Relaxed point defects in Br4Mg2As2BiSb (R3m)

Each is one defect in a periodic cell, named by the atoms that it adds and removes. Nearby atoms may have rearranged, and its site needn't be the most stable one. Unless it was free, the lattice is the bulk crystal's, which may come from another functional.

Mg in place of one Br atom (As14Bi7Br27Mg15Sb7, charge +1), relaxed in r2SCAN+rVV10:
70
Lattice="-7.7316 -6.6957 0 1.9329 -10.0436 0 -3.8658 -2.2319 22.566" pbc="T T T"
Br -3.855 -13.391 0.167
Br -1.931 -10.062 0.188
Br -5.795 -10.044 0.191
Br -7.715 -6.684 0.19
Br -3.867 -6.683 0.157
Br -0.024 -6.678 0.203
Br -1.944 -3.354 0.166
Mg -1.927 -12.333 1.646
Mg -3.855 -8.927 1.637
Mg -0.005 -8.922 1.638
Mg -5.747 -5.544 1.639
Mg 0 -2.216 1.639
Mg -5.807 -12.28 1.652
Mg -2.005 -5.542 1.662
Br -5.779 -14.508 3.136
Br -3.838 -11.191 3.131
Br -0.008 -11.177 3.134
Br -5.765 -7.775 3.131
Br -1.959 -7.801 3.139
Br -0.026 -4.438 3.128
Mg -3.87 -4.501 4.289
As -5.781 -10.06 6.06
As -1.875 -10.081 6.224
As -3.787 -13.477 6.32
As -0.062 -6.731 6.253
As -7.703 -6.628 6.272
As -1.995 -3.418 6.252
As -3.864 -6.617 6.362
Bi -5.827 -12.249 7.698
Bi -7.713 -8.964 7.675
Bi -3.894 -8.994 7.715
Bi -1.922 -12.262 7.879
Bi -0.023 -8.939 7.878
Bi -1.914 -5.568 7.932
Bi -5.832 -5.598 7.976
Br -5.799 -14.503 11.334
Br -7.725 -11.161 11.337
Br -3.864 -11.161 11.33
Br -9.658 -7.816 11.332
Br -5.8 -7.818 11.329
Br -1.936 -7.812 11.33
Br -3.863 -4.464 11.339
Mg -7.733 -13.389 12.863
Mg -3.866 -13.388 12.865
Mg -5.796 -10.045 12.863
Mg -1.931 -10.046 12.857
Mg -7.73 -6.695 12.86
Mg -3.866 -6.698 12.863
Mg -1.926 -3.347 12.866
Br -7.732 -15.622 14.306
Br -5.798 -12.274 14.313
Br -1.93 -12.274 14.31
Br -7.727 -8.924 14.312
Br -3.863 -8.928 14.308
Br -5.798 -5.579 14.308
Br -1.934 -5.579 14.311
As -5.792 -14.507 17.644
As -7.724 -11.16 17.647
As -3.859 -11.159 17.647
As -9.662 -7.811 17.645
As -5.792 -7.815 17.645
As -1.927 -7.814 17.649
As -3.862 -4.466 17.643
Sb -7.742 -13.391 19.132
Sb -3.877 -13.39 19.132
Sb -9.68 -10.043 19.128
Sb -5.81 -10.043 19.136
Sb -1.946 -10.043 19.137
Sb -7.745 -6.694 19.128
Sb -3.879 -6.695 19.131

Mg in place of one Br atom (As14Bi7Br27Mg15Sb7, charge -1), relaxed in r2SCAN+rVV10:
70
Lattice="-7.7316 -6.6957 0 1.9329 -10.0436 0 -3.8658 -2.2319 22.566" pbc="T T T"
Br -3.869 -13.387 0.091
Br -5.789 -10.041 0.127
Br -1.939 -10.043 0.097
Br -7.727 -6.688 0.095
Br -3.857 -6.697 0.105
Br 0.002 -6.692 0.107
Br -1.914 -3.343 0.092
Mg -5.799 -12.272 1.59
Mg -1.93 -12.272 1.571
Mg -3.864 -8.928 1.597
Mg -0.001 -8.922 1.577
Mg -5.795 -5.573 1.578
Mg -1.923 -5.577 1.584
Mg 0.01 -2.226 1.588
Br -5.795 -14.506 3.063
Br -3.857 -11.164 3.069
Br 0.002 -11.154 3.056
Br -5.795 -7.796 3.07
Br -1.93 -7.809 3.069
Br -3.859 -4.455 3.055
Br -0.001 -4.457 3.072
As -3.858 -13.394 6.357
As -5.794 -10.047 6.364
As -1.923 -10.049 6.358
As -7.722 -6.695 6.369
As -3.861 -6.697 6.357
As 0.007 -6.696 6.362
As -1.929 -3.345 6.372
Bi -5.808 -12.28 7.941
Bi -1.954 -12.274 7.947
Bi -7.742 -8.927 7.947
Bi -3.874 -8.93 7.934
Bi -0.015 -8.926 7.942
Bi -5.806 -5.575 7.945
Bi -1.948 -5.583 7.94
Br -5.795 -14.559 11.438
Br -7.732 -11.184 11.369
Br -0.029 -11.16 11.38
Br -5.789 -7.807 11.365
Br -1.94 -7.834 11.419
Br -3.922 -11.151 11.471
Br -3.839 -4.432 11.452
Mg -7.714 -13.427 12.895
Mg -3.868 -13.399 12.921
Mg -1.977 -10.07 12.933
Mg -3.863 -6.65 12.901
Mg -6.02 -9.934 13.026
Mg -7.727 -6.916 12.989
Mg -9.429 -9.911 13.058
Br -1.888 -5.567 14.349
Br -7.726 -15.683 14.36
Br -5.851 -12.29 14.371
Br -1.904 -12.275 14.399
Br -3.932 -8.886 14.358
Br -5.81 -5.611 14.363
Mg -7.727 -8.816 15.85
As -1.967 -7.85 17.271
As -4.003 -11.227 17.419
As -5.714 -14.591 17.575
As -7.836 -11.064 17.566
As -5.883 -7.772 17.611
As -3.876 -4.421 17.647
As -9.563 -7.864 17.688
Sb -7.878 -13.461 18.848
Sb -2.181 -9.959 18.851
Sb -3.925 -13.344 19.042
Sb -5.793 -10.06 19
Sb -3.535 -6.717 19.077
Sb -9.709 -10.101 19.163
Sb -7.718 -6.669 19.154

Mg in place of one Br atom (As14Bi7Br27Mg15Sb7, charge +2, atomic moments summing to 0.3 μB), loosely relaxed in r2SCAN+rVV10:
70
Lattice="-7.7316 -6.6957 0 1.9329 -10.0436 0 -3.8658 -2.2319 22.566" pbc="T T T"
Br 1.855 -10.092 0.104
Br -1.958 -9.92 0.097
Br 0.082 -6.697 0.112
Br -3.808 -13.4 0.218
Br -5.804 -10.02 0.183
Br -3.88 -6.608 0.208
Br -2.003 -3.372 0.215
Mg -1.935 -12.085 1.505
Mg -5.943 -5.637 1.515
Mg -1.813 -5.637 1.525
Mg -5.778 -12.251 1.644
Mg -3.889 -8.884 1.635
Mg -0.007 -8.904 1.614
Mg -0.019 -2.234 1.637
Br -5.777 -14.509 3.113
Br -3.817 -11.16 3.121
Br -0.041 -11.162 3.11
Br -1.95 -7.754 3.115
Br -5.803 -7.735 3.133
Br -0.037 -4.459 3.123
Mg -3.871 -4.593 4.739
As -5.762 -10.068 6.142
As -1.857 -10.097 6.312
As -0.07 -6.748 6.353
As -7.682 -6.629 6.381
As -1.969 -3.44 6.369
As -3.783 -13.489 6.451
As -3.846 -6.644 6.567
Bi -5.842 -12.255 7.781
Bi -3.87 -9.058 7.832
Bi -7.683 -8.967 7.766
Bi -1.899 -12.266 7.986
Bi -0.016 -8.955 7.979
Bi -5.842 -5.598 8.125
Bi -1.869 -5.571 8.082
Br -5.801 -14.503 11.306
Br -7.72 -11.164 11.313
Br -3.862 -11.167 11.297
Br -9.656 -7.823 11.302
Br -5.801 -7.825 11.289
Br -1.938 -7.815 11.297
Br -3.862 -4.466 11.311
Mg -7.734 -13.392 12.849
Mg -3.866 -13.391 12.849
Mg -5.792 -10.051 12.845
Mg -1.93 -10.052 12.836
Mg -7.73 -6.698 12.839
Mg -3.865 -6.701 12.842
Mg -1.924 -3.349 12.853
Br -7.733 -15.627 14.274
Br -5.796 -12.279 14.284
Br -1.931 -12.277 14.28
Br -7.722 -8.925 14.279
Br -3.862 -8.93 14.272
Br -5.797 -5.586 14.273
Br -1.934 -5.582 14.282
As -5.804 -14.51 17.577
As -7.73 -11.161 17.595
As -3.865 -11.159 17.596
As -9.666 -7.819 17.581
As -5.795 -7.813 17.581
As -1.934 -7.811 17.593
As -3.865 -4.466 17.59
Sb -7.747 -13.394 19.068
Sb -3.891 -13.399 19.061
Sb -9.682 -10.042 19.069
Sb -5.817 -10.035 19.068
Sb -1.942 -10.043 19.068
Sb -7.751 -6.697 19.056
Sb -3.889 -6.694 19.07

Mg in place of one As atom (As13Bi7Br28Mg15Sb7, charge +1), loosely relaxed in r2SCAN+rVV10:
70
Lattice="-7.7316 -6.6957 0 1.9329 -10.0436 0 -3.8658 -2.2319 22.566" pbc="T T T"
Br -3.766 -13.302 0.106
Br -5.654 -9.936 0.118
Br -7.628 -6.624 0.119
Br -3.741 -6.602 0.125
Br 0.104 -6.546 0.083
Br -1.811 -9.979 0.158
Br -1.826 -3.189 0.202
Mg 0.108 -8.755 1.511
Mg -5.682 -12.154 1.585
Mg -1.901 -12.209 1.616
Mg -7.548 -8.845 1.601
Mg -3.741 -8.828 1.623
Mg -5.676 -5.501 1.566
Mg -1.817 -5.467 1.61
Br -5.69 -14.413 3.014
Br -3.752 -11.065 3.123
Br -5.689 -7.707 3.106
Br -1.816 -7.704 3.072
Br -3.757 -4.365 3.09
Br 0.13 -4.366 3.098
Br 0.185 -10.927 3.175
Mg 0.55 -10.27 5.798
As -3.976 -13.752 6.075
As -1.889 -3.155 6.104
As 0.125 -7.201 6.18
As -3.894 -6.857 6.351
As -5.851 -10.109 6.452
As -1.991 -10.316 6.72
Bi -1.712 -5.672 7.54
Bi -6.175 -5.962 7.676
Bi -5.787 -12.575 7.766
Bi -2.029 -12.831 7.864
Bi -7.784 -8.861 7.916
Bi -3.93 -8.98 8.071
Bi -0.176 -8.915 8.377
Br -5.837 -14.488 11.422
Br -7.768 -11.15 11.377
Br -3.899 -11.152 11.378
Br -0.057 -11.144 11.389
Br -5.838 -7.792 11.389
Br -3.903 -4.472 11.406
Br -2.001 -7.775 11.48
Mg -7.766 -13.366 12.945
Mg -3.891 -13.377 12.916
Mg -5.84 -10.03 12.893
Mg -1.981 -10.025 12.936
Mg -7.774 -6.679 12.913
Mg -1.971 -3.346 12.903
Mg -3.915 -6.672 12.967
Br -7.774 -8.912 14.346
Br -7.766 -15.612 14.377
Br -1.965 -12.259 14.365
Br -5.823 -12.249 14.364
Br -3.925 -8.923 14.38
Br -5.85 -5.56 14.383
Br -1.962 -5.548 14.393
As -5.795 -14.505 17.632
As -7.723 -11.155 17.631
As -3.86 -11.158 17.631
As -9.658 -7.806 17.634
As -5.796 -7.81 17.638
As -1.93 -7.808 17.642
As -3.864 -4.46 17.628
Sb -7.741 -13.383 19.121
Sb -3.879 -13.388 19.117
Sb -9.677 -10.039 19.113
Sb -5.809 -10.043 19.123
Sb -1.947 -10.042 19.123
Sb -7.744 -6.688 19.123
Sb -3.884 -6.683 19.121

Mg in place of one As atom (As13Bi7Br28Mg15Sb7, charge -1), relaxed in r2SCAN+rVV10:
70
Lattice="-7.7316 -6.6957 0 1.9329 -10.0436 0 -3.8658 -2.2319 22.566" pbc="T T T"
Br -3.843 -13.38 0.139
Br -5.774 -10.026 0.14
Br -7.707 -6.676 0.141
Br -1.906 -3.333 0.14
Br -1.927 -10.013 0.17
Br -3.81 -6.662 0.212
Br 0.019 -6.695 0.181
Mg -5.777 -12.265 1.612
Mg -1.913 -12.254 1.608
Mg -3.841 -8.907 1.647
Mg 0.017 -8.914 1.634
Mg -5.772 -5.558 1.628
Mg 0.022 -2.212 1.606
Mg -1.897 -5.558 1.659
Br -5.768 -14.493 3.115
Br -3.853 -11.15 3.111
Br 0.024 -11.148 3.106
Br -5.787 -7.795 3.114
Br -1.905 -7.798 3.146
Br -3.844 -4.423 3.122
Br 0.033 -4.435 3.115
As -1.925 -10.048 6.344
As -7.725 -6.697 6.345
As -3.859 -6.695 6.343
As 0.01 -6.692 6.348
As -1.925 -3.348 6.35
As -3.859 -13.39 6.351
As -5.791 -10.046 6.35
Bi -5.811 -12.275 7.926
Bi -1.945 -12.275 7.923
Bi -7.743 -8.926 7.922
Bi -3.875 -8.926 7.917
Bi -0.014 -8.927 7.916
Bi -5.811 -5.58 7.918
Bi -1.947 -5.581 7.921
Br -5.813 -14.526 11.375
Br -7.747 -11.185 11.361
Br -3.869 -11.178 11.366
Br -9.678 -7.823 11.374
Br -5.813 -7.82 11.36
Br -1.937 -7.831 11.376
Br -3.877 -4.479 11.358
Mg -7.744 -13.41 12.905
Mg -3.879 -13.402 12.886
Mg -5.812 -10.058 12.875
Mg -1.944 -10.063 12.907
Mg -7.741 -6.711 12.899
Mg -3.879 -6.71 12.88
Mg -1.941 -3.366 12.878
Br -7.742 -15.646 14.336
Br -5.816 -12.278 14.315
Br -1.933 -12.309 14.334
Br -7.739 -8.948 14.307
Br -3.887 -8.94 14.309
Br -5.797 -5.575 14.325
Br -1.961 -5.593 14.328
As -3.799 -11.126 17.437
As -5.876 -7.703 17.441
As -5.861 -14.403 17.465
As -7.847 -11.178 17.519
As -1.997 -7.885 17.463
As -9.569 -7.88 17.579
Mg -3.762 -4.425 18.587
Sb -5.808 -9.973 18.829
Sb -7.857 -13.421 18.927
Sb -1.905 -10.088 18.934
Sb -7.741 -6.563 18.951
Sb -4.189 -13.153 19.097
Sb -3.922 -7.12 19.13
Sb -9.213 -9.795 19.355

Mg in place of one Bi atom (As14Bi6Br28Mg15Sb7, charge -1), loosely relaxed in r2SCAN+rVV10:
70
Lattice="-7.7316 -6.6957 0 1.9329 -10.0436 0 -3.8658 -2.2319 22.566" pbc="T T T"
Br -3.872 -13.389 0.032
Br -5.801 -10.04 0.065
Br -1.928 -10.04 0.065
Br -3.87 -6.716 0.057
Br -0.014 -6.692 0.059
Br -1.932 -3.35 0.063
Br -0.011 -0.009 0.058
Mg -5.795 -12.272 1.572
Mg -1.939 -12.281 1.575
Mg -3.864 -8.936 1.598
Mg -0.001 -8.919 1.59
Mg -5.813 -5.581 1.56
Mg -1.946 -5.582 1.587
Mg -0.004 -2.234 1.591
Br -5.799 -14.486 3.001
Br -3.854 -11.174 3.018
Br -0.004 -11.155 3.03
Br -5.804 -7.812 3.031
Br -1.937 -7.808 3.039
Br -3.902 -4.479 2.988
Br -0.004 -4.467 3.027
As -2.181 -3.46 6.122
As -5.617 -10.181 6.29
As -7.684 -6.419 6.268
As -1.876 -9.996 6.417
As -3.856 -6.728 6.422
As 0.005 -6.674 6.428
As -3.864 -13.422 6.636
Mg -7.779 -8.918 6.717
Bi -1.803 -12.24 7.946
Bi -3.894 -8.96 7.946
Bi -1.953 -5.472 7.883
Bi -5.883 -12.214 8.03
Bi 0.057 -8.922 7.959
Bi -5.805 -5.703 8.034
Br -1.925 -7.803 11.448
Br -5.787 -14.501 11.466
Br -3.854 -11.16 11.46
Br -7.729 -11.141 11.455
Br -9.641 -7.807 11.453
Br -5.8 -7.822 11.462
Br -3.86 -4.457 11.465
Mg -7.725 -13.382 12.924
Mg -3.856 -13.386 12.939
Mg -5.792 -10.042 12.936
Mg -1.921 -10.037 12.922
Mg -7.721 -6.691 12.939
Mg -3.86 -6.692 12.927
Mg -1.925 -3.338 12.935
Br -7.727 -15.614 14.412
Br -5.794 -12.27 14.419
Br -1.923 -12.263 14.418
Br -7.724 -8.921 14.426
Br -3.854 -8.922 14.413
Br -5.788 -5.576 14.421
Br -1.926 -5.576 14.413
As -5.79 -14.509 17.672
As -7.726 -11.158 17.667
As -3.857 -11.159 17.668
As -9.656 -7.809 17.676
As -5.791 -7.809 17.671
As -1.926 -7.812 17.673
As -3.86 -4.464 17.669
Sb -7.742 -13.388 19.161
Sb -3.877 -13.389 19.163
Sb -9.677 -10.045 19.162
Sb -5.81 -10.043 19.16
Sb -1.947 -10.042 19.166
Sb -7.739 -6.694 19.168
Sb -3.877 -6.693 19.165

Mg in place of one Sb atom (As14Bi7Br28Mg15Sb6, charge -1), loosely relaxed in r2SCAN+rVV10:
70
Lattice="-7.7316 -6.6957 0 1.9329 -10.0436 0 -3.8658 -2.2319 22.566" pbc="T T T"
Br -3.847 -13.392 0.104
Br -5.798 -10.04 0.106
Br -1.925 -10.042 0.124
Br -7.73 -6.691 0.123
Br -3.868 -6.68 0.102
Br 0.006 -6.7 0.117
Br -1.939 -3.358 0.109
Mg -5.794 -12.272 1.573
Mg -1.93 -12.275 1.588
Mg -3.865 -8.924 1.573
Mg 0.005 -8.925 1.591
Mg -5.797 -5.575 1.585
Mg -1.931 -5.579 1.583
Mg 0.002 -2.23 1.577
Br -5.792 -14.495 3.072
Br -3.866 -11.155 3.065
Br 0.005 -11.161 3.073
Br -5.794 -7.809 3.066
Br -1.937 -7.808 3.068
Br -3.864 -4.462 3.074
Br 0.004 -4.46 3.065
As -3.858 -13.39 6.347
As -5.789 -10.044 6.344
As -1.925 -10.044 6.343
As -7.723 -6.695 6.341
As -3.857 -6.693 6.342
As 0.006 -6.694 6.343
As -1.925 -3.35 6.345
Bi -5.813 -12.274 7.923
Bi -1.943 -12.274 7.923
Bi -7.742 -8.926 7.92
Bi -3.876 -8.924 7.92
Bi -0.012 -8.926 7.919
Bi -5.811 -5.58 7.921
Bi -1.945 -5.579 7.925
Br -5.808 -14.516 11.405
Br -7.743 -11.157 11.407
Br -3.87 -11.16 11.384
Br -9.662 -7.817 11.409
Br -5.8 -7.811 11.411
Br -1.927 -7.811 11.411
Br -3.87 -4.484 11.404
Mg -7.732 -13.386 12.943
Mg -3.878 -13.394 12.918
Mg -1.936 -10.052 12.928
Mg -5.795 -10.043 12.928
Mg -7.735 -6.699 12.942
Mg -3.865 -6.704 12.947
Mg -1.944 -3.352 12.939
Br -1.964 -12.291 14.34
Br -7.734 -15.623 14.379
Br -5.799 -12.26 14.351
Br -7.734 -8.93 14.375
Br -3.852 -8.942 14.363
Br -5.805 -5.583 14.378
Br -1.935 -5.579 14.382
As -9.908 -7.946 17.514
As -9.581 -14.471 17.744
As -5.758 -14.246 17.65
As -5.596 -7.964 17.65
As -3.865 -4.54 17.737
As -7.748 -11.134 17.751
As -3.846 -11.187 17.876
Mg -7.765 -6.707 18.184
Sb -9.716 -9.982 19.138
Sb -3.839 -13.465 19.241
Sb -7.683 -13.366 19.205
Sb -5.85 -10.036 19.229
Sb -1.849 -10.021 19.182
Sb -3.864 -6.752 19.193

Bi in place of one Br atom (As14Bi8Br27Mg14Sb7, charge -2), loosely relaxed in r2SCAN+rVV10:
70
Lattice="-7.7316 -6.6957 0 1.9329 -10.0436 0 -3.8658 -2.2319 22.566" pbc="T T T"
Br -3.86 -13.398 0.104
Br -5.795 -10.036 0.111
Br -1.929 -10.039 0.105
Br -7.724 -6.698 0.102
Br -3.863 -6.698 0.102
Br -0.003 -6.697 0.102
Br -1.935 -3.347 0.101
Mg -5.797 -12.275 1.574
Mg -1.932 -12.275 1.582
Mg -3.864 -8.924 1.588
Mg 0.004 -8.926 1.581
Mg -5.793 -5.58 1.584
Mg -1.932 -5.581 1.582
Mg 0.003 -2.23 1.583
Br -5.797 -14.504 3.063
Br -3.865 -11.16 3.065
Br 0.003 -11.157 3.065
Br -5.797 -7.807 3.071
Br -1.93 -7.81 3.069
Br -3.861 -4.462 3.067
Br 0.002 -4.462 3.062
As -3.852 -13.388 6.438
As -5.795 -10.043 6.443
As -1.921 -10.043 6.438
As -7.711 -6.696 6.45
As -3.851 -6.69 6.438
As 0.013 -6.693 6.435
As -1.919 -3.335 6.449
Bi -5.808 -12.276 8.015
Bi -1.943 -12.268 8.023
Bi -7.736 -8.924 8.031
Bi -3.877 -8.924 8.008
Bi -0.006 -8.925 8.013
Bi -5.798 -5.574 8.022
Bi -1.935 -5.572 8.013
Br -1.936 -7.813 11.269
Br -5.8 -14.57 11.353
Br -7.726 -11.159 11.382
Br -0.015 -11.163 11.369
Br -3.922 -11.135 11.36
Br -5.791 -7.805 11.371
Br -3.816 -4.429 11.359
Mg -7.727 -13.377 12.818
Mg -3.868 -13.394 12.797
Mg -1.921 -10.051 12.822
Mg -3.883 -6.696 12.825
Mg -5.903 -9.99 13.146
Mg -7.718 -6.83 13.15
Mg -9.574 -9.964 13.153
Br -7.804 -15.533 14.293
Br -5.776 -12.415 14.306
Br -2.065 -12.226 14.311
Br -3.747 -8.908 14.298
Br -1.977 -5.688 14.288
Br -5.701 -5.49 14.311
Bi -7.729 -8.94 15.055
As -7.762 -11.222 17.406
As -9.671 -7.784 17.4
As -5.771 -7.786 17.406
As -3.836 -11.169 17.533
As -5.81 -14.467 17.62
As -1.911 -7.777 17.642
As -3.904 -4.49 17.575
Sb -9.662 -10.014 18.902
Sb -5.866 -10.032 18.871
Sb -7.735 -6.749 18.935
Sb -7.747 -13.38 19.146
Sb -3.873 -13.364 19.06
Sb -1.967 -10.033 19.066
Sb -3.865 -6.691 19.114

Bi in place of one Br atom (As14Bi8Br27Mg14Sb7, charge -1, atomic moments summing to 0.6 μB), relaxed in r2SCAN+rVV10:
70
Lattice="-7.7316 -6.6957 0 1.9329 -10.0436 0 -3.8658 -2.2319 22.566" pbc="T T T"
Br -3.862 -13.396 0.092
Br -5.792 -10.038 0.101
Br -1.928 -10.04 0.094
Br -7.724 -6.696 0.089
Br -3.861 -6.697 0.091
Br 0.004 -6.697 0.087
Br -1.932 -3.347 0.087
Mg -5.795 -12.274 1.581
Mg -1.931 -12.274 1.583
Mg -3.861 -8.924 1.59
Mg 0.006 -8.927 1.582
Mg -5.793 -5.579 1.584
Mg -1.93 -5.58 1.58
Mg 0.004 -2.229 1.584
Br -5.795 -14.504 3.06
Br -3.862 -11.159 3.063
Br 0.004 -11.157 3.061
Br -5.796 -7.807 3.065
Br -1.926 -7.808 3.062
Br -3.86 -4.461 3.061
Br 0.002 -4.461 3.058
As -3.846 -13.389 6.416
As -5.792 -10.043 6.402
As -1.921 -10.044 6.402
As -7.712 -6.691 6.407
As -3.855 -6.69 6.402
As 0.015 -6.692 6.394
As -1.92 -3.337 6.412
Bi -5.809 -12.274 7.979
Bi -1.937 -12.264 7.993
Bi -7.735 -8.92 7.986
Bi -3.876 -8.924 7.974
Bi -0.007 -8.922 7.975
Bi -5.801 -5.578 7.992
Bi -1.936 -5.577 7.974
Br -1.96 -7.812 11.341
Br -7.733 -17.835 11.426
Br -5.807 -14.558 11.409
Br -7.726 -11.169 11.379
Br -3.902 -11.142 11.405
Br -3.827 -4.433 11.381
Br -5.837 -7.82 11.467
Mg -3.844 -13.388 12.842
Mg -7.744 -13.384 12.856
Mg -1.947 -10.034 12.88
Mg -3.885 -6.679 12.868
Mg -5.898 -10.056 13.048
Mg -9.536 -9.975 13.029
Mg -7.764 -6.715 13.127
Br -5.781 -12.378 14.334
Br -1.957 -12.241 14.345
Br -1.955 -5.609 14.318
Br -7.85 -15.511 14.367
Br -3.84 -8.903 14.354
Br -5.704 -5.471 14.36
Bi -7.662 -8.818 15.128
As -9.662 -7.845 17.422
As -7.756 -11.248 17.467
As -3.884 -11.201 17.48
As -5.737 -7.79 17.497
As -5.816 -14.51 17.571
As -1.928 -7.777 17.588
As -3.886 -4.503 17.573
Sb -5.845 -10.064 18.918
Sb -7.75 -6.752 18.947
Sb -3.894 -13.388 19.025
Sb -9.667 -10.055 18.956
Sb -1.994 -10.06 18.973
Sb -7.749 -13.437 19.116
Sb -3.829 -6.688 19.13

Bi in place of one Br atom (As14Bi8Br27Mg14Sb7, charge +1, atomic moments summing to 0.6 μB), relaxed in r2SCAN+rVV10:
70
Lattice="-7.7316 -6.6957 0 1.9329 -10.0436 0 -3.8658 -2.2319 22.566" pbc="T T T"
Br 0.121 -6.662 0.035
Br 1.87 -9.996 0.096
Br -5.845 -9.955 0.156
Br -1.984 -10.001 0.219
Br -3.898 -6.52 0.194
Br -3.81 -13.292 0.288
Br -2.041 -3.27 0.296
Mg -1.752 -5.601 1.398
Mg -0.029 -8.855 1.59
Mg -3.913 -8.818 1.615
Mg -5.942 -5.522 1.584
Mg -5.781 -12.164 1.658
Mg -0.044 -2.134 1.654
Mg -1.986 -12.161 1.955
Br -1.96 -7.656 3.036
Br -5.835 -14.413 3.114
Br -5.844 -7.687 3.093
Br -0.072 -4.415 3.1
Br 0.053 -10.952 3.18
Br -3.992 -10.939 3.211
Bi -3.882 -4.323 4.105
As -3.642 -13.605 6.14
As -0.073 -6.876 6.109
As -1.887 -3.425 6.198
As -5.777 -9.958 6.306
As -1.935 -10.105 6.397
As -3.826 -6.94 6.366
As -7.711 -6.809 6.387
Bi -5.776 -12.414 7.452
Bi -1.865 -12.41 7.849
Bi -1.884 -5.661 7.799
Bi 0.005 -8.941 7.915
Bi -5.739 -5.689 7.882
Bi -7.745 -9.027 7.971
Bi -3.873 -9.094 8.084
Br -5.79 -14.537 11.335
Br -7.713 -11.202 11.323
Br -3.864 -11.213 11.348
Br -5.797 -7.838 11.345
Br -1.934 -7.842 11.346
Br -3.855 -4.507 11.343
Br -1.936 -1.144 11.324
Mg -1.926 -3.383 12.844
Mg -7.722 -13.424 12.855
Mg -3.859 -13.429 12.864
Mg -5.796 -10.081 12.857
Mg -1.936 -10.077 12.859
Mg -7.732 -6.719 12.856
Mg -3.859 -6.722 12.87
Br -7.73 -15.655 14.307
Br -5.796 -12.306 14.314
Br -1.922 -12.307 14.308
Br -7.733 -8.958 14.298
Br -3.867 -8.959 14.311
Br -5.797 -5.61 14.317
Br -1.92 -5.604 14.31
As -5.796 -14.504 17.642
As -7.719 -11.167 17.649
As -9.658 -7.813 17.63
As -5.795 -7.82 17.639
As -1.928 -7.81 17.645
As -3.864 -4.461 17.639
As -3.861 -11.161 17.66
Sb -7.746 -13.396 19.133
Sb -3.882 -13.398 19.132
Sb -9.676 -10.04 19.115
Sb -5.816 -10.04 19.136
Sb -1.934 -10.042 19.123
Sb -7.747 -6.695 19.114
Sb -3.888 -6.69 19.118

Sb in place of one Br atom (As14Bi7Br27Mg14Sb8, charge -2), relaxed in r2SCAN+rVV10:
70
Lattice="-7.7316 -6.6957 0 1.9329 -10.0436 0 -3.8658 -2.2319 22.566" pbc="T T T"
Br -3.859 -13.396 0.095
Br -5.795 -10.035 0.104
Br -1.928 -10.038 0.099
Br -7.723 -6.697 0.096
Br -3.863 -6.698 0.095
Br -0.002 -6.698 0.094
Br -1.934 -3.347 0.094
Mg -5.797 -12.274 1.566
Mg -1.931 -12.274 1.576
Mg -3.864 -8.924 1.582
Mg 0.004 -8.925 1.575
Mg -5.793 -5.579 1.578
Mg -1.931 -5.581 1.575
Mg 0.003 -2.229 1.578
Br -5.796 -14.502 3.059
Br -3.865 -11.16 3.06
Br 0.003 -11.156 3.061
Br -5.797 -7.806 3.067
Br -1.93 -7.809 3.065
Br -3.861 -4.461 3.063
Br 0.002 -4.462 3.058
As -3.853 -13.385 6.488
As -5.798 -10.045 6.476
As -1.926 -10.047 6.473
As -7.712 -6.694 6.482
As -3.855 -6.686 6.476
As 0.011 -6.691 6.473
As -1.924 -3.335 6.486
Bi -3.881 -8.923 8.049
Bi -5.813 -12.273 8.065
Bi -1.942 -12.265 8.074
Bi -7.739 -8.923 8.071
Bi -0.01 -8.928 8.053
Bi -5.803 -5.574 8.069
Bi -1.938 -5.571 8.058
Br -1.944 -7.814 11.305
Br -5.813 -14.559 11.384
Br -7.734 -11.142 11.447
Br -3.92 -11.134 11.391
Br -9.674 -7.825 11.432
Br -5.815 -7.814 11.436
Br -3.84 -4.44 11.384
Mg -3.88 -13.394 12.816
Mg -7.734 -13.375 12.851
Mg -1.931 -10.057 12.852
Mg -3.896 -6.693 12.851
Mg -9.564 -9.959 13.239
Mg -5.92 -9.983 13.231
Mg -7.734 -6.838 13.228
Br -7.82 -15.527 14.334
Br -5.782 -12.411 14.343
Br -2.071 -12.236 14.342
Br -3.752 -8.906 14.336
Br -1.989 -5.689 14.323
Br -5.717 -5.488 14.34
Sb -7.729 -8.933 15.041
As -9.674 -7.809 17.339
As -7.765 -11.228 17.362
As -5.779 -7.8 17.357
As -3.841 -11.186 17.499
As -3.918 -4.504 17.547
As -5.822 -14.472 17.596
As -1.916 -7.786 17.611
Sb -5.871 -10.039 18.823
Sb -9.666 -10.027 18.856
Sb -7.746 -6.772 18.882
Sb -3.882 -13.374 19.034
Sb -1.97 -10.047 19.029
Sb -7.762 -13.376 19.11
Sb -3.87 -6.707 19.086
